Relaxed structures: Cc Cu2GeSe3(010) on Pnma Rb2ZnCl4(001)

3 cells of Cu2GeSe3(010) on 2 of Rb2ZnCl4(001), with [001] along [010]; the film is strained by +4.5% and −3.7% in the plane and −0.6% along its normal. The learned potential PET-MAD placed the film on the substrate, for up to three pairs of terminations. DFT then relaxed up to 6 Å on each side of the interface, with the rest of the substrate held and the rest of the film rigid, and the same atoms of each slab alone.

The interface (48 Cl, 48 Cu, 24 Ge, 24 Rb, 72 Se and 12 Zn atoms), relaxed in r2SCAN+rVV10:
228
Lattice="7.1018 0 0 0 18.4319 0 0 0 56" pbc="T T F"
Rb 5.348 4.99 7.51
Rb 5.348 14.206 7.51
Cl 3.606 7.662 7.699
Cl 7.058 7.68 7.677
Cl 3.606 16.878 7.699
Cl 7.058 16.896 7.677
Cl 5.316 1.891 8.329
Cl 5.316 11.107 8.329
Cl 1.755 4.457 8.411
Cl 1.755 13.673 8.411
Zn 1.772 6.722 8.578
Zn 1.772 15.938 8.578
Rb 1.779 1.099 8.691
Rb 1.779 10.315 8.691
Zn 5.323 2.568 10.485
Zn 5.323 11.784 10.485
Cl 1.761 7.486 10.741
Rb 5.333 8.078 10.667
Cl 1.761 16.702 10.741
Rb 5.333 17.294 10.667
Cl 5.314 4.805 10.763
Cl 5.314 14.021 10.763
Cl 0.016 1.645 11.5
Cl 3.531 1.634 11.499
Cl 0.016 10.86 11.5
Cl 3.531 10.85 11.499
Rb 1.778 4.444 11.797
Rb 1.778 13.66 11.797
Rb 1.776 9.06 13.663
Rb 1.776 18.276 13.663
Cl 0.038 6.257 13.925
Cl 3.513 6.257 13.925
Cl 0.038 15.473 13.925
Cl 3.513 15.473 13.925
Cl 1.776 2.929 14.747
Cl 1.776 12.145 14.747
Cl 5.326 0.176 14.787
Cl 5.326 9.392 14.787
Rb 5.326 3.449 14.851
Zn 5.326 7.151 14.915
Rb 5.326 12.665 14.851
Zn 5.326 16.367 14.915
Zn 1.776 2.065 16.849
Zn 1.776 11.281 16.849
Rb 1.776 5.767 16.914
Rb 1.776 14.983 16.914
Cl 5.326 6.287 17.017
Cl 1.776 9.04 16.978
Cl 5.326 15.503 17.017
Cl 1.776 18.256 16.978
Cl 3.589 2.959 17.839
Cl 7.064 2.959 17.839
Cl 3.589 12.175 17.839
Cl 7.064 12.175 17.839
Rb 5.326 0.156 18.101
Rb 5.326 9.372 18.101
Rb 5.307 4.818 19.949
Rb 5.348 14.028 20.074
Cl 3.477 7.633 20.177
Cl 6.997 7.638 20.217
Cl 3.527 16.84 20.248
Rb 1.715 10.484 20.343
Cl 7.033 16.855 20.38
Rb 1.722 1.283 20.536
Cl 1.671 4.518 20.939
Cl 1.72 13.71 20.932
Cl 5.484 1.767 21.015
Zn 1.69 6.737 21.274
Cl 5.705 10.925 21.35
Zn 1.763 15.921 21.351
Zn 4.967 2.594 23.107
Cl 5.168 4.85 23.137
Rb 5.06 8.041 23.079
Zn 4.771 11.787 23.241
Rb 5.148 17.405 23.207
Cl 2.706 10.988 23.261
Cl 1.661 7.392 23.414
Cl 5.258 13.96 23.372
Cl 2.92 1.74 23.459
Cl 1.84 16.456 23.527
Rb 1.24 4.307 24.345
Cl 6.376 1.673 24.569
Rb 1.206 13.467 24.613
Cl 5.676 10.559 25.106
Se 6.698 7.021 26.5
Se 1.939 10.11 26.513
Se 1.947 0.903 26.563
Se 4.15 4.035 26.638
Se 6.56 16.283 26.566
Se 4.088 13.208 26.828
Ge 4.119 10.876 27.017
Cu 1.563 7.989 27.344
Cu 3.925 1.851 27.362
Cu 6.116 14.197 27.498
Ge 1.389 17.291 27.462
Ge 6.053 5.036 27.566
Cu 0.579 1.236 28.493
Cu 5.372 7.383 28.488
Cu 0.688 10.439 28.537
Cu 2.852 4.359 28.615
Cu 5.292 16.629 28.576
Se 5.375 0.621 28.731
Se 0.569 3.705 28.676
Se 3.021 6.774 28.734
Se 5.427 9.829 28.7
Se 0.566 12.89 28.724
Se 2.949 16.099 28.735
Cu 2.783 13.715 28.755
Se 1.841 0.716 30.628
Ge 4.262 1.507 30.635
Cu 6.426 4.422 30.614
Se 6.614 6.839 30.631
Ge 1.914 7.674 30.633
Cu 4.13 10.552 30.597
Se 4.154 12.959 30.625
Ge 6.577 13.763 30.637
Se 6.446 16.108 30.647
Se 4.089 3.843 30.653
Se 1.777 10.003 30.655
Cu 1.661 16.736 30.667
Se 5.381 0.656 32.633
Se 0.562 3.839 32.626
Cu 2.896 4.395 32.641
Se 3.014 6.8 32.633
Se 5.297 9.983 32.626
Cu 0.528 10.539 32.641
Se 0.646 12.944 32.633
Se 2.93 16.127 32.626
Cu 5.263 16.683 32.641
Ge 0.68 1.499 32.654
Ge 5.415 7.643 32.654
Ge 3.048 13.787 32.654
Cu 4.106 1.404 34.528
Cu 1.738 7.548 34.528
Cu 6.473 13.692 34.528
Se 1.815 0.705 34.577
Se 4.184 3.778 34.559
Cu 6.479 4.476 34.607
Se 6.549 6.849 34.577
Se 1.817 9.922 34.559
Cu 4.112 10.62 34.607
Se 4.182 12.993 34.577
Se 6.551 16.066 34.559
Cu 1.745 16.764 34.607
Se 5.295 0.766 36.508
Cu 0.526 1.322 36.498
Se 0.643 3.724 36.503
Ge 3.048 4.571 36.483
Se 2.928 6.91 36.508
Cu 5.26 7.466 36.498
Se 5.378 9.868 36.503
Ge 0.681 10.715 36.483
Se 0.56 13.054 36.508
Cu 2.893 13.61 36.498
Se 3.011 16.012 36.503
Ge 5.416 16.859 36.483
Se 1.746 0.767 38.481
Cu 4.079 1.323 38.496
Se 4.197 3.728 38.488
Ge 6.599 4.571 38.509
Se 6.481 6.911 38.481
Cu 1.712 7.467 38.496
Se 1.83 9.872 38.488
Ge 4.231 10.715 38.509
Se 4.113 13.055 38.481
Cu 6.447 13.611 38.496
Se 6.564 16.016 38.488
Ge 1.864 16.859 38.509
Se 5.367 0.706 40.414
Se 0.631 3.777 40.432
Cu 2.922 4.476 40.383
Se 3 6.85 40.414
Se 5.365 9.921 40.432
Cu 0.555 10.62 40.383
Se 0.633 12.994 40.414
Se 2.998 16.065 40.432
Cu 5.289 16.764 40.383
Cu 0.561 1.404 40.462
Cu 5.295 7.548 40.462
Cu 2.928 13.692 40.462
Ge 4.232 1.499 42.338
Ge 1.865 7.643 42.338
Ge 6.599 13.787 42.338
Se 1.827 0.652 42.358
Se 4.111 3.838 42.362
Cu 6.444 4.394 42.353
Se 6.562 6.796 42.358
Se 1.744 9.982 42.362
Cu 4.077 10.538 42.353
Se 4.194 12.94 42.358
Se 6.478 16.126 42.362
Cu 1.709 16.682 42.353
Se 5.381 0.673 44.347
Se 0.554 3.82 44.334
Se 3.013 6.817 44.347
Se 5.289 9.964 44.334
Se 0.646 12.961 44.347
Se 2.922 16.108 44.334
Ge 0.702 1.479 44.371
Cu 2.88 4.398 44.35
Ge 5.436 7.623 44.371
Cu 0.512 10.542 44.35
Ge 3.069 13.767 44.371
Cu 5.247 16.686 44.35
Se 1.825 0.645 46.274
Cu 4.138 1.363 46.326
Se 4.184 3.777 46.286
Se 6.56 6.788 46.274
Cu 1.771 7.507 46.326
Se 1.817 9.921 46.286
Se 4.192 12.932 46.274
Cu 6.505 13.651 46.326
Se 6.551 16.065 46.286
Cu 6.557 4.365 46.416
Cu 4.19 10.509 46.416
Cu 1.823 16.653 46.416
Cu 0.249 1.817 47.572
Cu 4.984 7.961 47.572
Cu 2.617 14.105 47.572
Ge 2.636 4.832 47.682
Ge 0.268 10.976 47.682
Ge 5.003 17.12 47.682
Se 5.343 0.853 48.37
Se 2.976 6.997 48.37
Se 0.608 13.141 48.37
Se 0.653 3.933 48.479
Se 5.387 10.077 48.479
Se 3.02 16.221 48.479

The strained slab of Cc Cu2GeSe3(010) alone (48 Cu, 24 Ge and 72 Se atoms), relaxed in r2SCAN+rVV10:
144
Lattice="7.1018 0 0 0 18.4319 0 0 0 35.84" pbc="T T F"
Se 1.825 0.874 7.034
Se 4.191 3.965 6.972
Se 6.558 7.02 7.031
Se 1.822 10.111 6.972
Se 4.196 13.163 7.026
Se 6.559 16.253 6.973
Cu 3.809 1.841 7.827
Ge 6.174 4.873 7.789
Cu 1.439 7.987 7.827
Ge 3.803 11.021 7.794
Cu 6.178 14.128 7.825
Ge 1.442 17.157 7.79
Cu 0.557 1.33 9.021
Cu 2.964 4.364 9.003
Cu 5.291 7.472 9.02
Cu 0.594 10.506 9.003
Cu 2.928 13.608 9.015
Cu 5.33 16.65 9.003
Se 5.355 0.64 9.14
Se 0.625 3.752 9.135
Se 2.986 6.786 9.14
Se 5.358 9.896 9.136
Se 0.621 12.928 9.14
Se 2.994 16.034 9.135
Se 1.824 0.689 11.045
Ge 4.248 1.491 11.047
Se 6.557 6.833 11.045
Ge 1.881 7.635 11.047
Se 4.192 12.977 11.046
Ge 6.617 13.779 11.047
Se 4.097 3.829 11.072
Cu 6.426 4.425 11.055
Se 1.729 9.973 11.072
Cu 4.058 10.569 11.055
Se 6.465 16.118 11.072
Cu 1.693 16.712 11.053
Se 0.555 3.837 13.044
Se 5.289 9.981 13.044
Se 2.922 16.125 13.044
Se 5.373 0.653 13.052
Ge 0.673 1.497 13.072
Cu 2.888 4.392 13.059
Se 3.006 6.797 13.052
Ge 5.407 7.641 13.072
Cu 0.52 10.537 13.059
Se 0.638 12.941 13.052
Ge 3.04 13.785 13.072
Cu 5.255 16.68 13.059
Cu 4.098 1.401 14.946
Cu 1.731 7.545 14.946
Cu 6.465 13.689 14.946
Se 1.807 0.702 14.995
Se 4.176 3.775 14.978
Cu 6.471 4.473 15.025
Se 6.541 6.846 14.995
Se 1.809 9.919 14.978
Cu 4.104 10.617 15.025
Se 4.174 12.99 14.995
Se 6.543 16.063 14.978
Cu 1.737 16.761 15.025
Se 5.287 0.764 16.926
Cu 0.518 1.32 16.916
Se 0.636 3.721 16.921
Ge 3.041 4.568 16.901
Se 2.92 6.908 16.926
Cu 5.253 7.464 16.916
Se 5.37 9.865 16.921
Ge 0.673 10.712 16.901
Se 0.552 13.052 16.926
Cu 2.885 13.608 16.916
Se 3.003 16.009 16.921
Ge 5.408 16.856 16.901
Se 1.738 0.765 18.899
Cu 4.072 1.32 18.914
Se 4.189 3.725 18.906
Ge 6.591 4.569 18.927
Se 6.473 6.909 18.899
Cu 1.704 7.465 18.914
Se 1.822 9.869 18.906
Ge 4.224 10.713 18.927
Se 4.106 13.053 18.899
Cu 6.439 13.608 18.914
Se 6.557 16.013 18.906
Ge 1.856 16.857 18.927
Se 5.36 0.703 20.832
Cu 2.914 4.473 20.801
Se 2.992 6.847 20.832
Cu 0.547 10.617 20.801
Se 0.625 12.991 20.832
Cu 5.282 16.761 20.801
Cu 0.553 1.401 20.88
Se 0.623 3.774 20.85
Cu 5.288 7.545 20.88
Se 5.358 9.918 20.85
Cu 2.92 13.689 20.88
Se 2.99 16.062 20.85
Se 1.819 0.649 22.776
Ge 4.224 1.496 22.756
Se 4.103 3.836 22.781
Cu 6.436 4.392 22.771
Se 6.554 6.793 22.776
Ge 1.857 7.64 22.756
Se 1.736 9.98 22.781
Cu 4.069 10.536 22.771
Se 4.187 12.937 22.776
Ge 6.591 13.784 22.756
Se 6.471 16.124 22.781
Cu 1.702 16.68 22.771
Se 5.373 0.671 24.765
Ge 0.694 1.476 24.789
Se 0.547 3.817 24.752
Cu 2.872 4.396 24.768
Se 3.006 6.815 24.765
Ge 5.428 7.62 24.789
Se 5.281 9.961 24.752
Cu 0.505 10.54 24.768
Se 0.638 12.959 24.765
Ge 3.061 13.764 24.789
Se 2.914 16.105 24.752
Cu 5.239 16.684 24.768
Se 1.817 0.642 26.692
Cu 4.13 1.361 26.745
Se 4.176 3.775 26.704
Se 6.552 6.786 26.692
Cu 1.763 7.505 26.745
Se 1.809 9.919 26.704
Se 4.185 12.93 26.692
Cu 6.497 13.649 26.745
Se 6.543 16.063 26.704
Cu 6.55 4.363 26.834
Cu 4.182 10.507 26.834
Cu 1.815 16.651 26.834
Cu 0.242 1.815 27.99
Cu 4.976 7.959 27.99
Cu 2.609 14.103 27.99
Ge 2.628 4.829 28.1
Ge 0.261 10.973 28.1
Ge 4.995 17.117 28.1
Se 5.335 0.851 28.789
Se 2.968 6.995 28.789
Se 0.601 13.138 28.789
Se 0.645 3.931 28.897
Se 5.38 10.075 28.897
Se 3.012 16.219 28.897
